Relaxed surfaces of NaLuO2 (R-3m)

Miller indices refer to the conventional cell with roughly a = 3.3 Å, c = 16.4 Å. A slab's termination, or an adsorbate's site, needn't be the most stable one. Unless it was free, the lattice is the bulk crystal's, which may come from another functional.

A (10-14) slab (7 Lu, 7 Na and 14 O atoms), relaxed in r2SCAN:
28
Lattice="3.317 0 0 0 6.686 0 0 0 29.6109" pbc="T T F"
Na 1.659 1.806 7.682
O 0 3.643 7.699
Lu 1.659 5.027 7.838
O 0 6.576 7.87
O 1.659 5.247 9.964
Lu 0 0.095 10.065
Na 0 3.391 10.113
O 1.659 1.562 10.224
O 0 0.199 12.318
Na 1.659 5.046 12.442
Lu 1.659 1.692 12.456
O 0 3.193 12.574
O 1.659 1.844 14.686
Na 0 0 14.805
Lu 0 3.343 14.805
O 1.659 4.842 14.925
O 0 3.493 17.037
Na 1.659 1.64 17.169
Lu 1.659 4.995 17.155
O 0 6.487 17.292
O 1.659 5.124 19.387
Na 0 3.295 19.498
Lu 0 6.591 19.546
O 1.659 1.439 19.647
O 0 0.11 21.741
Lu 1.659 1.659 21.773
O 0 3.043 21.912
Na 1.659 4.88 21.929

A (0001) slab (6 Lu, 6 Na and 12 O atoms), relaxed in r2SCAN:
24
Lattice="3.317 0 0 0 5.7452 0 0 0 31.6807" pbc="T T F"
Na 0 0.094 7.939
O 1.659 4.865 9.14
O 0 1.847 9.285
Lu 0 3.798 10.266
Lu 1.659 0.965 10.45
O 1.659 2.912 11.488
O 0 5.698 11.543
Na 0 1.935 13.119
Na 1.659 4.76 13.08
O 1.659 0.961 14.681
O 0 3.827 14.684
Lu 0 0 15.84
Lu 1.659 2.873 15.84
O 0 1.918 16.996
O 1.659 4.784 17
Na 1.659 0.986 18.601
Na 0 3.81 18.562
O 0 0.048 20.138
O 1.659 2.833 20.193
Lu 1.659 4.78 21.23
Lu 0 1.947 21.415
O 0 3.898 22.396
O 1.659 0.88 22.54
Na 0 5.651 23.741

A (10-17) slab (14 Lu, 14 Na and 28 O atoms), relaxed in r2SCAN:
56
Lattice="6.634 0 0 -1.6585 8.6579 0 0 0 27.968" pbc="T T F"
Na 4.975 8.284 7.619
O -0.07 6.809 8.262
O 3.389 6.808 8.264
Lu 1.659 5.418 8.612
Lu 4.978 5.319 8.732
O 0.032 3.978 8.91
O 3.287 3.99 8.927
Na 1.686 2.348 9.463
Na 4.935 2.302 9.468
O -0.003 0.503 9.957
O 3.321 0.519 10.089
Lu 0.017 7.715 10.271
Lu 3.303 7.707 10.278
O 1.656 6.208 10.597
O 4.98 6.197 10.673
Na 0.027 4.457 11.3
Na 3.291 4.458 11.305
O 1.657 2.708 11.895
O 4.977 2.709 11.879
Lu 0 1.235 12.147
Lu 3.317 1.226 12.175
O -0.011 8.415 12.421
O 3.328 8.413 12.427
Na 4.983 6.687 13.049
Na 1.651 6.684 13.062
O 0.007 4.938 13.712
O 3.31 4.928 13.681
Lu 1.658 3.447 13.996
Lu 4.976 3.462 13.972
O -0.007 1.971 14.256
O 3.324 1.981 14.287
Na 1.651 0.222 14.919
Na 4.983 0.226 14.906
O 1.647 7.155 15.541
O 4.986 7.152 15.547
Lu 0 5.675 15.821
Lu 3.317 5.683 15.793
O 1.657 4.201 16.089
O 4.977 4.201 16.073
Na -0.027 2.452 16.668
Na 3.343 2.452 16.663
O 1.654 0.713 17.295
O 4.978 0.701 17.371
Lu 1.673 7.86 17.69
Lu 4.959 7.852 17.697
O 3.313 6.391 17.879
O 0.003 6.406 18.011
Na 1.699 4.608 18.5
Na 4.948 4.561 18.505
O 3.347 2.92 19.041
O -0.032 2.932 19.058
Lu 1.656 1.59 19.236
Lu 4.975 1.491 19.356
O 0.07 0.1 19.706
O 3.246 0.101 19.704
Na 0 7.283 20.349
